Relaxed surfaces of Li4Mn3Ti2O10 (P-1)

Miller indices refer to the conventional cell with roughly a = 5.2 Å, b = 5.3 Å, c = 7.9 Å, alpha = 72.0°, beta = 73.0°, gamma = 78.5°. A slab's termination, or an adsorbate's site, needn't be the most stable one. Unless it was free, the lattice is the bulk crystal's, which may come from another functional.

A (11-2) slab (32 Li, 24 Mn, 80 O and 16 Ti atoms), relaxed in r2SCAN+U with the first 76 atoms held:
152
Lattice="13.0102 0 0 0.205 13.1896 0 0 0 22.0411" pbc="T T F"
O 1.311 10.687 8.338
O 7.816 10.687 8.338
Li 2.246 12.486 8.396
Li 8.751 12.486 8.396
Ti 4.475 0.763 8.504
Ti 10.981 0.763 8.504
O 5.313 2.591 8.513
O 11.818 2.591 8.513
O 6.585 13.183 8.481
O 13.091 13.183 8.481
O 2.696 1.352 8.554
O 9.201 1.352 8.554
Li 5.975 5.154 8.622
Li 12.48 5.154 8.622
Mn 6.029 11.364 8.6
Mn 12.534 11.364 8.6
O 4.25 12.103 8.564
O 10.755 12.103 8.564
Li 0.726 1.831 8.678
Li 7.232 1.831 8.678
Mn 3.351 3.493 8.65
Mn 9.856 3.493 8.65
O 4.005 5.634 8.747
O 10.511 5.634 8.747
O 2.657 8.072 8.737
O 9.162 8.072 8.737
Mn 0.878 8.811 8.7
Mn 7.383 8.811 8.7
O 1.389 4.394 8.788
O 7.894 4.394 8.788
Ti 2.226 6.222 8.797
Ti 8.731 6.222 8.797
O 0.321 6.992 8.82
O 6.826 6.992 8.82
Li 4.661 7.689 8.904
Li 11.166 7.689 8.904
O 5.596 9.488 8.963
O 12.101 9.488 8.963
O 4.425 0.86 10.576
O 10.93 0.86 10.576
Li 5.36 2.659 10.635
Li 11.865 2.659 10.635
O 3.195 3.356 10.72
O 9.7 3.356 10.72
Ti 1.29 4.125 10.742
Ti 7.795 4.125 10.742
Mn 2.638 1.537 10.839
Mn 9.143 1.537 10.839
O 0.859 2.276 10.802
O 7.364 2.276 10.802
O 6.016 4.714 10.792
O 12.521 4.714 10.792
O 2.127 5.953 10.751
O 8.632 5.953 10.751
Li 4.046 5.193 10.917
Li 10.551 5.193 10.917
Mn 0.165 6.855 10.889
Mn 6.67 6.855 10.889
Li 2.789 8.517 10.861
Li 9.295 8.517 10.861
Mn 4.197 12.173 10.939
Mn 10.702 12.173 10.939
O 4.708 7.757 11.027
O 11.213 7.757 11.027
O 0.82 8.996 10.985
O 7.325 8.996 10.985
Ti 5.546 9.585 11.036
Ti 12.051 9.585 11.036
O 5.976 11.434 10.975
O 12.481 11.434 10.975
O 3.641 10.354 11.058
O 10.146 10.354 11.058
Li 1.475 11.051 11.143
Li 7.98 11.051 11.143
O 2.41 12.85 11.202
O 8.915 12.85 11.202
O 3.156 9.869 6.01
O 9.662 9.868 6.012
Li 5.563 8.89 6.138
Li 12.068 8.886 6.138
O 6.152 11.232 6.181
O 12.658 11.234 6.181
Mn 0.019 0.102 6.296
Mn 6.527 0.103 6.296
O 0.562 2.163 6.319
O 7.067 2.164 6.319
O 4.455 7.38 6.287
O 10.96 7.378 6.287
Li 4.12 11.532 6.332
Li 10.623 11.532 6.332
O 2.157 12.421 6.349
O 8.662 12.419 6.348
Mn 2.711 8.062 6.388
Mn 9.215 8.061 6.388
Ti 1.464 10.677 6.427
Ti 7.969 10.676 6.427
Li 2.563 1.402 6.477
Li 9.071 1.419 6.477
O 3.556 3.665 6.502
O 10.061 3.663 6.502
Mn 4.116 5.538 6.532
Mn 10.62 5.537 6.531
O 0.936 8.778 6.466
O 7.441 8.777 6.466
O 4.569 1.042 6.584
O 11.073 1.043 6.584
Li 1.326 4.443 6.579
Li 7.828 4.445 6.579
O 5.864 4.708 6.592
O 12.369 4.707 6.592
Ti 5.417 2.891 6.672
Ti 11.924 2.891 6.672
O 2.295 6.159 6.748
O 8.8 6.159 6.748
O 1.222 4.189 12.791
O 7.727 4.188 12.791
O 4.157 5.64 12.946
O 10.663 5.64 12.947
Ti 4.604 7.456 12.867
Ti 11.108 7.457 12.867
Mn 5.905 4.809 13.007
Mn 12.411 4.811 13.008
Li 2.192 5.904 12.959
Li 8.696 5.905 12.96
O 6.465 6.683 13.037
O 12.971 6.685 13.037
O 5.452 9.306 12.955
O 11.958 9.305 12.955
O 2.58 1.57 13.073
O 9.085 1.569 13.073
Li 0.951 8.93 13.062
Li 7.458 8.944 13.062
Ti 2.257 12.861 13.112
Ti 8.762 12.86 13.112
Mn 0.806 2.286 13.151
Mn 7.31 2.286 13.151
O 2.954 8.183 13.22
O 9.459 8.184 13.22
Mn 3.494 10.244 13.243
Mn 10.002 10.245 13.243
O 1.564 11.118 13.191
O 8.069 11.116 13.19
Li 6.107 12.005 13.206
Li 12.614 12.005 13.207
O 5.566 2.967 13.252
O 12.072 2.969 13.253
Li 4.46 1.457 13.402
Li 10.964 1.46 13.401
O 4.074 12.304 13.358
O 10.578 12.303 13.358
O 0.36 0.479 13.528
O 6.865 0.478 13.528

A (11-2) slab with OH added as an adsorbate (1 H, 32 Li, 24 Mn, 81 O and 16 Ti atoms, net moment 1 μB), relaxed in r2SCAN+U with the first 38 atoms held:
154
Lattice="13.0102 0 0 0.205 13.1896 0 0 0 22.0411" pbc="T T F"
O 3.156 9.869 6.012
O 9.662 9.868 6.013
Li 5.563 8.89 6.139
Li 12.068 8.886 6.14
O 6.152 11.232 6.182
O 12.658 11.234 6.182
Mn 0.019 0.102 6.297
Mn 6.527 0.103 6.297
O 0.562 2.163 6.321
O 7.067 2.164 6.32
O 4.455 7.38 6.288
O 10.96 7.378 6.288
Li 4.12 11.532 6.333
Li 10.623 11.532 6.334
O 8.662 12.419 6.349
Mn 2.711 8.062 6.389
Mn 9.215 8.061 6.389
Ti 1.464 10.677 6.428
Ti 7.969 10.676 6.429
O 2.157 12.421 6.351
Li 2.563 1.402 6.478
Li 9.071 1.419 6.478
O 3.556 3.665 6.504
O 10.061 3.663 6.503
Mn 4.116 5.538 6.533
Mn 10.62 5.537 6.533
O 0.936 8.778 6.468
O 7.441 8.777 6.467
O 4.569 1.042 6.585
O 11.073 1.043 6.586
Li 1.326 4.443 6.58
Li 7.828 4.445 6.581
O 5.864 4.708 6.594
O 12.369 4.707 6.593
Ti 5.417 2.891 6.674
Ti 11.924 2.891 6.674
O 2.295 6.159 6.749
O 8.8 6.159 6.749
O 1.323 10.693 8.381
O 7.826 10.69 8.376
Li 2.203 12.54 8.422
Li 8.71 12.543 8.403
O 6.56 13.165 8.431
O 13.063 13.163 8.431
Ti 4.477 0.722 8.47
Ti 10.982 0.726 8.467
O 2.674 1.33 8.521
O 9.174 1.331 8.516
O 5.322 2.596 8.52
O 11.83 2.598 8.518
O 10.74 12.07 8.543
Mn 3.29 3.458 8.574
Mn 9.792 3.455 8.57
Mn 12.508 11.347 8.568
Mn 6.007 11.351 8.576
O 4.239 12.065 8.569
Li 5.971 5.13 8.672
Li 12.475 5.126 8.676
O 10.494 5.602 8.743
Li 11.227 7.633 8.695
O 9.154 8.075 8.713
Mn 0.852 8.781 8.678
Mn 7.352 8.777 8.654
Li 0.671 1.754 8.777
Li 7.176 1.759 8.777
O 1.386 4.39 8.762
O 7.888 4.391 8.758
O 3.985 5.604 8.754
Ti 2.21 6.225 8.783
Ti 8.716 6.213 8.774
Li 4.693 7.656 8.767
O 2.649 8.077 8.752
O 0.31 6.978 8.867
O 6.815 6.98 8.856
O 12.083 9.482 8.936
O 5.577 9.491 8.959
O 4.419 0.825 10.565
O 10.92 0.831 10.551
Li 9.352 8.607 10.631
O 0.859 2.249 10.743
O 7.358 2.254 10.746
O 3.197 3.348 10.671
O 9.697 3.35 10.66
Ti 1.28 4.114 10.708
Ti 7.792 4.116 10.72
O 8.632 5.93 10.742
Mn 2.645 1.542 10.802
Mn 9.145 1.545 10.799
O 6.026 4.753 10.757
O 12.531 4.751 10.753
Li 4.042 5.222 10.816
Li 10.536 5.221 10.819
O 2.122 5.929 10.762
Li 2.816 8.569 10.824
Li 5.272 2.679 10.898
Li 11.768 2.669 10.9
O 5.978 11.437 10.948
O 12.463 11.435 10.919
Mn 4.204 12.15 10.944
Mn 10.697 12.149 10.897
Mn 0.251 6.889 10.992
Mn 6.774 6.881 10.971
O 4.715 7.725 10.968
O 11.17 7.729 10.98
O 0.827 8.994 10.975
O 7.386 8.997 10.963
Ti 12.028 9.596 11.044
Li 1.498 10.927 11.024
Li 8.058 10.924 11.049
O 2.359 12.794 11.016
O 8.862 12.799 11.034
Ti 5.59 9.594 11.054
O 10.146 10.337 11.073
O 3.659 10.333 11.239
O 1.177 4.128 12.773
O 7.689 4.14 12.771
Ti 11.068 7.42 12.817
Ti 4.605 7.466 12.807
Mn 12.354 4.77 12.947
O 10.618 5.597 12.885
O 4.134 5.651 12.924
O 5.548 9.252 12.904
O 11.951 9.299 12.922
Ti 2.112 12.788 12.926
O 2.524 1.484 13.016
O 9.034 1.52 13.003
Mn 0.747 2.232 13.041
O 5.497 2.918 13.047
O 11.996 2.891 13.023
Mn 5.868 4.793 12.955
Li 2.22 5.728 12.955
Li 8.694 5.805 12.995
O 6.452 6.636 13.045
O 1.455 11.09 13.045
Ti 8.698 12.819 12.953
Mn 7.258 2.234 13.054
O 12.908 6.626 13.063
O 3.001 8.337 13.1
Li 7.517 8.951 13.071
Li 0.98 9.102 13.066
O 8.056 11.075 13.134
Li 6.121 11.896 13.148
Li 12.55 11.928 13.092
O 3.975 12.166 13.236
O 10.535 12.299 13.238
O 0.25 0.426 13.343
Li 10.952 1.289 13.306
Li 4.398 1.43 13.347
O 9.478 8.175 13.304
Mn 9.995 10.221 13.26
Mn 3.531 10.252 13.293
O 6.798 0.423 13.388
O 3.579 10.121 15.122
H 3.791 10.976 15.508

A (11-2) slab with O added as an adsorbate (32 Li, 24 Mn, 81 O and 16 Ti atoms, net moment 2 μB), relaxed in r2SCAN+U with the first 38 atoms held:
153
Lattice="13.0102 0 0 0.205 13.1896 0 0 0 22.0411" pbc="T T F"
O 3.156 9.869 6.012
O 9.662 9.868 6.013
Li 5.563 8.89 6.139
Li 12.068 8.886 6.14
O 6.152 11.232 6.182
O 12.658 11.234 6.182
Mn 0.019 0.102 6.297
Mn 6.527 0.103 6.297
O 0.562 2.163 6.321
O 7.067 2.164 6.32
O 4.455 7.38 6.288
O 10.96 7.378 6.288
Li 4.12 11.532 6.333
Li 10.623 11.532 6.334
O 8.662 12.419 6.349
Mn 2.711 8.062 6.389
Mn 9.215 8.061 6.389
Ti 1.464 10.677 6.428
Ti 7.969 10.676 6.429
O 2.157 12.421 6.351
Li 2.563 1.402 6.478
Li 9.071 1.419 6.478
O 3.556 3.665 6.504
O 10.061 3.663 6.503
Mn 4.116 5.538 6.533
Mn 10.62 5.537 6.533
O 0.936 8.778 6.468
O 7.441 8.777 6.467
O 4.569 1.042 6.585
O 11.073 1.043 6.586
Li 1.326 4.443 6.58
Li 7.828 4.445 6.581
O 5.864 4.708 6.594
O 12.369 4.707 6.593
Ti 5.417 2.891 6.674
Ti 11.924 2.891 6.674
O 2.295 6.159 6.749
O 8.8 6.159 6.749
O 7.842 10.721 8.343
O 12.829 0.001 8.439
O 1.333 10.7 8.384
Li 2.26 12.507 8.429
Li 8.653 12.53 8.415
O 6.567 13.176 8.422
Ti 4.498 0.705 8.467
Ti 10.943 0.66 8.466
O 2.675 1.319 8.509
O 9.159 1.32 8.512
O 5.334 2.61 8.515
O 11.657 2.696 8.521
Mn 6.022 11.338 8.545
O 10.734 12.037 8.53
O 4.251 12.063 8.509
Mn 3.292 3.444 8.565
Mn 9.832 3.498 8.562
Mn 7.368 8.765 8.641
Mn 12.527 11.344 8.613
Li 7.188 1.81 8.72
O 8.074 4.257 8.674
O 1.383 4.378 8.73
Li 5.939 5.119 8.686
Li 12.487 5.141 8.688
O 3.987 5.599 8.742
O 10.525 5.59 8.716
Li 4.724 7.609 8.729
Li 11.277 7.615 8.719
O 2.658 8.071 8.716
O 9.18 8.067 8.671
Mn 0.862 8.786 8.684
Li 0.72 1.711 8.766
Ti 2.208 6.215 8.773
Ti 8.701 6.235 8.756
O 5.603 9.429 8.824
O 6.869 6.863 8.862
O 0.317 6.982 8.883
O 12.114 9.492 8.975
O 4.441 0.834 10.541
O 10.886 0.79 10.533
O 9.759 3.331 10.464
Li 9.426 8.696 10.522
Li 2.926 8.633 10.622
Mn 9.124 1.481 10.748
O 0.846 2.224 10.679
O 7.388 2.233 10.725
O 3.192 3.331 10.653
Ti 1.285 4.087 10.681
O 6.073 4.698 10.679
O 12.549 4.748 10.735
O 2.13 5.895 10.74
O 8.654 5.888 10.709
O 7.453 9 10.708
Mn 2.651 1.522 10.761
Li 5.293 2.662 10.84
Ti 7.798 4.113 10.754
Li 4.06 5.308 10.804
Li 10.581 5.282 10.793
O 6.04 11.404 10.785
Li 11.755 2.664 10.869
O 4.665 7.695 10.938
Mn 4.297 12.135 10.944
Mn 0.313 6.899 11.023
O 11.232 7.75 11.045
O 0.937 8.989 10.999
Ti 5.586 9.572 10.968
O 12.484 11.448 10.976
Mn 10.693 12.105 10.974
O 2.401 12.756 10.991
Mn 6.911 7.006 11.071
Ti 12.116 9.594 11.147
O 3.76 10.34 11.089
Li 1.75 10.82 11.062
Li 7.984 10.877 11.129
O 8.841 12.714 11.075
O 10.2 10.299 11.173
O 1.169 4.052 12.747
O 7.717 4.117 12.73
O 5.754 9.099 12.708
O 10.661 5.566 12.849
Ti 4.659 7.493 12.811
O 9.035 1.522 12.901
Mn 12.367 4.72 12.921
Mn 5.847 4.767 12.927
O 4.139 5.64 12.883
Ti 11.197 7.382 12.902
Ti 2.145 12.802 12.879
O 2.469 1.511 12.965
Mn 0.698 2.18 12.995
O 11.953 2.849 12.959
O 5.502 2.885 13.019
Li 2.257 5.572 13.001
O 12.1 9.327 12.973
Ti 8.677 12.78 13
Mn 7.27 2.215 13.064
Li 8.754 5.764 13.114
O 6.456 6.544 13.051
O 12.999 6.55 13.105
Li 1.244 9.12 13.093
Li 12.475 11.917 13.147
O 1.782 11.01 13.171
O 4.006 12.417 13.235
O 0.25 0.355 13.314
Li 10.908 1.264 13.271
Li 4.312 1.466 13.264
Mn 9.94 10.117 13.328
O 8.095 11.066 13.311
O 10.524 12.306 13.265
O 3.282 8.499 13.472
O 6.857 0.451 13.587
O 9.764 8.104 13.644
Mn 3.755 10.488 13.667
Li 6.707 9.935 14.043
Li 5.745 12.296 14.107
O 5.141 10.627 14.758

A (11-2) slab with O added as an adsorbate (32 Li, 24 Mn, 81 O and 16 Ti atoms), relaxed in r2SCAN+U with the first 38 atoms held:
153
Lattice="13.0102 0 0 0.205 13.1896 0 0 0 22.0411" pbc="T T F"
O 3.156 9.869 6.012
O 9.662 9.868 6.013
Li 5.563 8.89 6.139
Li 12.068 8.886 6.14
O 6.152 11.232 6.182
O 12.658 11.234 6.182
Mn 0.019 0.102 6.297
Mn 6.527 0.103 6.297
O 0.562 2.163 6.321
O 7.067 2.164 6.32
O 4.455 7.38 6.288
O 10.96 7.378 6.288
Li 4.12 11.532 6.333
Li 10.623 11.532 6.334
O 8.662 12.419 6.349
Mn 2.711 8.062 6.389
Mn 9.215 8.061 6.389
Ti 1.464 10.677 6.428
Ti 7.969 10.676 6.429
O 2.157 12.421 6.351
Li 2.563 1.402 6.478
Li 9.071 1.419 6.478
O 3.556 3.665 6.504
O 10.061 3.663 6.503
Mn 4.116 5.538 6.533
Mn 10.62 5.537 6.533
O 0.936 8.778 6.468
O 7.441 8.777 6.467
O 4.569 1.042 6.585
O 11.073 1.043 6.586
Li 1.326 4.443 6.58
Li 7.828 4.445 6.581
O 5.864 4.708 6.594
O 12.369 4.707 6.593
Ti 5.417 2.891 6.674
Ti 11.924 2.891 6.674
O 2.295 6.159 6.749
O 8.8 6.159 6.749
O 7.838 10.66 8.336
O 1.325 10.695 8.386
Li 2.216 12.534 8.418
Li 8.706 12.549 8.422
O 6.571 13.164 8.42
O 13.055 13.167 8.437
Ti 4.479 0.721 8.461
Ti 10.977 0.718 8.475
O 2.676 1.33 8.513
O 9.165 1.33 8.518
O 5.328 2.605 8.516
O 11.819 2.602 8.519
Mn 6.005 11.355 8.513
O 4.242 12.073 8.484
Mn 9.778 3.44 8.572
Mn 3.301 3.468 8.573
Li 4.719 7.587 8.619
O 9.141 8.101 8.62
Mn 7.36 8.772 8.597
Mn 12.512 11.35 8.604
O 10.738 12.065 8.564
O 1.382 4.385 8.739
Li 5.97 5.109 8.691
Li 12.471 5.114 8.685
O 3.983 5.608 8.734
O 10.501 5.631 8.748
Li 11.283 7.619 8.679
O 2.641 8.076 8.698
Mn 0.843 8.789 8.673
O 5.585 9.435 8.718
Li 0.666 1.756 8.755
Li 7.169 1.763 8.781
O 7.897 4.422 8.75
Ti 2.193 6.218 8.767
Ti 8.72 6.19 8.778
O 6.824 7.015 8.796
O 0.299 6.983 8.868
O 12.095 9.492 8.97
O 7.417 8.978 10.439
O 4.432 0.835 10.547
Li 9.447 8.702 10.463
O 10.885 0.826 10.561
Li 2.857 8.595 10.602
O 0.854 2.234 10.702
O 7.342 2.276 10.739
O 3.19 3.343 10.656
O 9.68 3.357 10.658
Ti 1.282 4.096 10.688
O 12.537 4.746 10.743
O 6.035 4.795 10.74
O 2.112 5.92 10.732
O 8.628 5.967 10.735
O 6.001 11.389 10.722
Mn 2.644 1.533 10.759
Mn 9.116 1.543 10.808
Ti 7.782 4.135 10.768
Li 4.062 5.379 10.786
Li 5.259 2.701 10.882
Li 11.737 2.674 10.882
Li 10.538 5.241 10.851
O 4.611 7.69 10.905
Ti 5.462 9.57 10.853
Mn 4.272 12.149 10.932
Mn 10.675 12.14 10.943
Mn 0.271 6.896 10.999
Mn 6.824 6.975 11.028
O 11.218 7.771 11.047
O 0.915 8.999 10.989
O 3.716 10.33 11.02
Li 1.697 10.847 10.987
O 12.47 11.464 10.987
O 2.386 12.759 10.976
Ti 12.091 9.615 11.135
O 10.173 10.325 11.145
Li 7.927 10.925 11.125
O 8.826 12.782 11.068
O 5.848 9.106 12.541
O 1.175 4.067 12.752
O 7.669 4.154 12.77
Ti 4.67 7.514 12.801
Mn 12.375 4.74 12.935
Mn 5.812 4.793 12.946
O 10.667 5.594 12.875
O 4.101 5.703 12.899
Ti 11.192 7.41 12.902
Ti 2.132 12.802 12.866
O 2.475 1.498 12.964
O 8.996 1.538 12.986
Mn 0.706 2.191 13.005
O 5.461 2.912 13.025
O 11.965 2.869 12.997
Li 2.22 5.619 13.009
O 12.091 9.352 12.966
Ti 8.651 12.817 12.991
Mn 7.231 2.249 13.091
Li 8.74 5.811 13.091
O 6.424 6.589 13.057
O 13.01 6.576 13.092
Li 1.173 9.156 13.075
Li 12.433 11.952 13.128
O 1.795 11.007 13.176
O 8.056 11.087 13.242
O 4.003 12.407 13.216
O 0.25 0.36 13.314
Li 10.878 1.313 13.3
Li 4.337 1.424 13.256
Mn 9.921 10.156 13.307
O 10.488 12.316 13.266
O 6.798 0.467 13.548
O 3.359 8.563 13.517
O 9.744 8.139 13.613
Mn 3.733 10.511 13.701
Li 6.726 9.907 13.951
Li 5.777 12.247 14.032
O 5.189 10.588 14.697

A (11-2) slab with O added as an adsorbate (32 Li, 24 Mn, 81 O and 16 Ti atoms), relaxed in r2SCAN+U with the first 38 atoms held:
153
Lattice="13.0102 0 0 0.205 13.1896 0 0 0 22.0411" pbc="T T F"
O 3.156 9.869 6.012
O 9.662 9.868 6.013
Li 5.563 8.89 6.139
Li 12.068 8.886 6.14
O 6.152 11.232 6.182
O 12.658 11.234 6.182
Mn 0.019 0.102 6.297
Mn 6.527 0.103 6.297
O 0.562 2.163 6.321
O 7.067 2.164 6.32
O 4.455 7.38 6.288
O 10.96 7.378 6.288
Li 4.12 11.532 6.333
Li 10.623 11.532 6.334
O 8.662 12.419 6.349
Mn 2.711 8.062 6.389
Mn 9.215 8.061 6.389
Ti 1.464 10.677 6.428
Ti 7.969 10.676 6.429
O 2.157 12.421 6.351
Li 2.563 1.402 6.478
Li 9.071 1.419 6.478
O 3.556 3.665 6.504
O 10.061 3.663 6.503
Mn 4.116 5.538 6.533
Mn 10.62 5.537 6.533
O 0.936 8.778 6.468
O 7.441 8.777 6.467
O 4.569 1.042 6.585
O 11.073 1.043 6.586
Li 1.326 4.443 6.58
Li 7.828 4.445 6.581
O 5.864 4.708 6.594
O 12.369 4.707 6.593
Ti 5.417 2.891 6.674
Ti 11.924 2.891 6.674
O 2.295 6.159 6.749
O 8.8 6.159 6.749
O 1.332 10.685 8.381
O 7.844 10.727 8.371
Li 2.224 12.533 8.432
Li 8.705 12.566 8.354
O 6.555 13.176 8.423
O 13.066 13.167 8.431
Ti 4.485 0.715 8.467
Ti 10.98 0.725 8.468
O 2.668 1.339 8.52
O 9.175 1.317 8.525
O 5.322 2.607 8.519
O 11.825 2.593 8.521
O 4.236 12.072 8.533
Mn 3.294 3.457 8.577
Mn 9.802 3.462 8.586
Mn 7.356 8.757 8.639
Mn 6.006 11.342 8.551
Mn 12.523 11.357 8.582
O 10.751 12.066 8.552
Li 5.971 5.101 8.716
Li 12.457 5.147 8.683
Li 11.221 7.613 8.673
O 2.649 8.079 8.74
O 9.159 8.052 8.68
Mn 0.854 8.779 8.66
Li 0.667 1.756 8.755
Li 7.175 1.771 8.771
O 1.369 4.398 8.759
O 7.891 4.35 8.766
O 3.979 5.6 8.759
O 10.486 5.595 8.755
Ti 2.214 6.223 8.788
Ti 8.673 6.196 8.769
Li 4.758 7.601 8.764
O 6.825 6.913 8.894
O 0.304 6.994 8.886
O 5.59 9.454 8.856
O 12.102 9.488 8.978
O 10.903 0.812 10.573
O 4.42 0.852 10.556
Li 2.952 8.658 10.637
Li 9.398 8.655 10.555
O 0.828 2.252 10.718
O 9.694 3.306 10.68
O 3.161 3.352 10.673
Ti 1.258 4.11 10.688
Ti 7.771 4.095 10.731
O 7.463 9.024 10.721
Li 8.097 10.897 10.663
Mn 2.626 1.538 10.759
Mn 9.124 1.507 10.808
O 7.355 2.207 10.77
O 6.02 4.687 10.767
O 12.513 4.785 10.773
Li 4.068 5.302 10.828
Li 10.522 5.253 10.818
O 2.114 5.917 10.763
O 8.627 5.888 10.767
O 6.055 11.427 10.802
Li 5.283 2.666 10.873
Li 11.708 2.694 10.882
O 12.506 11.457 10.929
Mn 10.705 12.139 10.91
Mn 0.276 6.906 11.017
O 4.678 7.717 10.971
Ti 5.638 9.593 11.014
Mn 4.296 12.153 10.958
O 2.387 12.774 11.005
Mn 6.898 7.006 11.083
O 11.206 7.776 11.069
O 0.883 9.002 11.071
Ti 12.09 9.637 11.057
O 10.179 10.332 11.056
Li 1.712 10.855 11.072
O 8.837 12.73 11.069
O 3.775 10.366 11.175
O 5.803 9.082 12.747
O 7.681 4.044 12.795
O 1.124 4.113 12.781
Ti 4.679 7.5 12.836
O 4.146 5.656 12.924
O 10.6 5.666 12.94
Ti 11.138 7.453 12.902
Ti 2.1 12.841 12.885
O 2.423 1.543 12.981
Mn 0.662 2.229 13.008
O 11.924 2.921 13.01
Mn 5.845 4.736 12.955
Mn 12.33 4.79 12.956
Li 2.298 5.563 12.978
O 11.919 9.523 12.977
Ti 8.628 12.735 12.974
O 9.032 1.382 13.063
Mn 7.239 2.16 13.073
O 5.485 2.834 13.053
Li 8.662 5.675 13.056
O 6.476 6.514 13.062
O 12.924 6.664 13.12
Li 1.325 9.119 13.089
Li 12.549 11.806 13.107
Li 4.263 1.439 13.232
O 1.727 11.043 13.175
O 10.559 12.114 13.186
O 0.188 0.392 13.294
Li 10.965 1.284 13.274
Mn 10.076 10.226 13.283
O 3.951 12.464 13.277
O 6.792 0.326 13.471
O 3.288 8.53 13.471
O 8.335 10.959 13.517
O 9.717 8.374 13.566
Mn 3.742 10.513 13.643
Li 6.76 9.933 14.085
Li 5.633 12.337 14.177
O 5.138 10.643 14.731

A (11-2) slab with O2H added as an adsorbate (1 H, 32 Li, 24 Mn, 82 O and 16 Ti atoms, net moment 1 μB), relaxed in r2SCAN+U with the first 38 atoms held:
155
Lattice="13.0102 0 0 0.205 13.1896 0 0 0 22.0411" pbc="T T F"
O 3.156 9.869 6.012
O 9.662 9.868 6.013
Li 5.563 8.89 6.139
Li 12.068 8.886 6.14
O 6.152 11.232 6.182
O 12.658 11.234 6.182
Mn 0.019 0.102 6.297
Mn 6.527 0.103 6.297
O 0.562 2.163 6.321
O 7.067 2.164 6.32
O 4.455 7.38 6.288
O 10.96 7.378 6.288
Li 4.12 11.532 6.333
Li 10.623 11.532 6.334
O 8.662 12.419 6.349
Mn 2.711 8.062 6.389
Mn 9.215 8.061 6.389
Ti 1.464 10.677 6.428
Ti 7.969 10.676 6.429
O 2.157 12.421 6.351
Li 2.563 1.402 6.478
Li 9.071 1.419 6.478
O 3.556 3.665 6.504
O 10.061 3.663 6.503
Mn 4.116 5.538 6.533
Mn 10.62 5.537 6.533
O 0.936 8.778 6.468
O 7.441 8.777 6.467
O 4.569 1.042 6.585
O 11.073 1.043 6.586
Li 1.326 4.443 6.58
Li 7.828 4.445 6.581
O 5.864 4.708 6.594
O 12.369 4.707 6.593
Ti 5.417 2.891 6.674
Ti 11.924 2.891 6.674
O 2.295 6.159 6.749
O 8.8 6.159 6.749
O 1.324 10.693 8.381
O 7.827 10.687 8.373
Li 2.207 12.538 8.43
Li 8.707 12.541 8.407
O 6.558 13.164 8.429
O 13.063 13.165 8.432
Ti 4.477 0.718 8.467
Ti 10.981 0.725 8.467
O 2.674 1.334 8.522
O 9.174 1.33 8.518
O 5.323 2.599 8.519
O 11.828 2.598 8.518
O 10.743 12.069 8.548
Mn 3.293 3.459 8.575
Mn 9.791 3.454 8.571
Mn 7.354 8.773 8.649
Mn 6.004 11.348 8.575
Mn 12.511 11.349 8.572
O 4.235 12.068 8.55
Li 5.971 5.125 8.673
Li 12.475 5.129 8.678
O 10.493 5.599 8.747
Li 4.701 7.644 8.74
Li 11.221 7.637 8.714
O 2.65 8.08 8.748
O 9.156 8.072 8.716
Mn 0.851 8.782 8.676
Li 0.671 1.756 8.772
Li 7.173 1.757 8.777
O 1.387 4.393 8.76
O 7.886 4.388 8.76
O 3.985 5.607 8.753
Ti 2.208 6.224 8.782
Ti 8.714 6.21 8.777
O 0.31 6.981 8.87
O 6.816 6.975 8.855
O 5.575 9.475 8.938
O 12.086 9.485 8.946
O 4.423 0.833 10.568
O 10.915 0.83 10.554
Li 9.355 8.615 10.63
O 0.857 2.25 10.737
O 7.353 2.249 10.747
O 9.691 3.347 10.662
O 3.193 3.351 10.671
Ti 1.279 4.114 10.708
Ti 7.789 4.11 10.725
O 8.628 5.926 10.746
Mn 2.644 1.544 10.794
Mn 9.139 1.541 10.8
O 6.021 4.751 10.76
O 12.53 4.755 10.752
Li 4.039 5.237 10.815
Li 10.536 5.217 10.819
O 2.123 5.929 10.76
Li 2.842 8.588 10.763
Li 5.275 2.681 10.891
Li 11.763 2.669 10.899
O 7.393 8.993 10.949
O 5.986 11.423 10.859
O 12.471 11.439 10.937
Mn 10.699 12.149 10.906
Mn 0.258 6.892 10.997
Mn 6.766 6.875 10.971
O 4.698 7.731 10.979
O 11.178 7.733 10.983
O 0.844 8.997 10.982
Ti 5.6 9.596 11.033
Li 1.534 10.911 11.032
Li 8.039 10.936 11.045
Mn 4.227 12.161 10.962
O 2.363 12.793 11.004
O 8.857 12.793 11.039
Ti 12.039 9.602 11.053
O 10.156 10.338 11.08
O 3.668 10.343 11.238
O 1.173 4.125 12.771
O 7.679 4.132 12.775
Ti 11.073 7.421 12.82
Ti 4.615 7.48 12.822
Mn 12.35 4.77 12.945
O 10.618 5.6 12.885
O 4.129 5.665 12.932
O 5.578 9.261 12.883
O 11.965 9.303 12.929
Ti 2.105 12.801 12.909
O 2.511 1.488 13.011
O 9.024 1.516 12.997
Mn 0.738 2.231 13.036
O 5.488 2.907 13.05
O 11.987 2.892 13.016
Mn 5.858 4.786 12.956
Li 2.223 5.708 12.968
Li 8.695 5.797 12.991
O 6.447 6.634 13.047
Ti 8.686 12.814 12.957
Mn 7.248 2.224 13.074
O 12.911 6.624 13.067
Li 7.529 8.96 13.068
Li 1.01 9.112 13.053
O 1.5 11.081 13.085
Li 12.544 11.922 13.102
O 3.042 8.385 13.205
O 8.059 11.065 13.16
O 3.979 12.226 13.197
O 10.529 12.301 13.242
O 0.236 0.424 13.327
Li 10.941 1.288 13.299
Li 4.415 1.351 13.28
O 9.487 8.182 13.303
Mn 10 10.222 13.27
Mn 3.599 10.294 13.293
O 6.802 0.411 13.455
Li 6.178 11.784 13.542
O 3.982 10.216 15.131
O 5.164 11.017 15.356
H 4.752 11.853 15.611
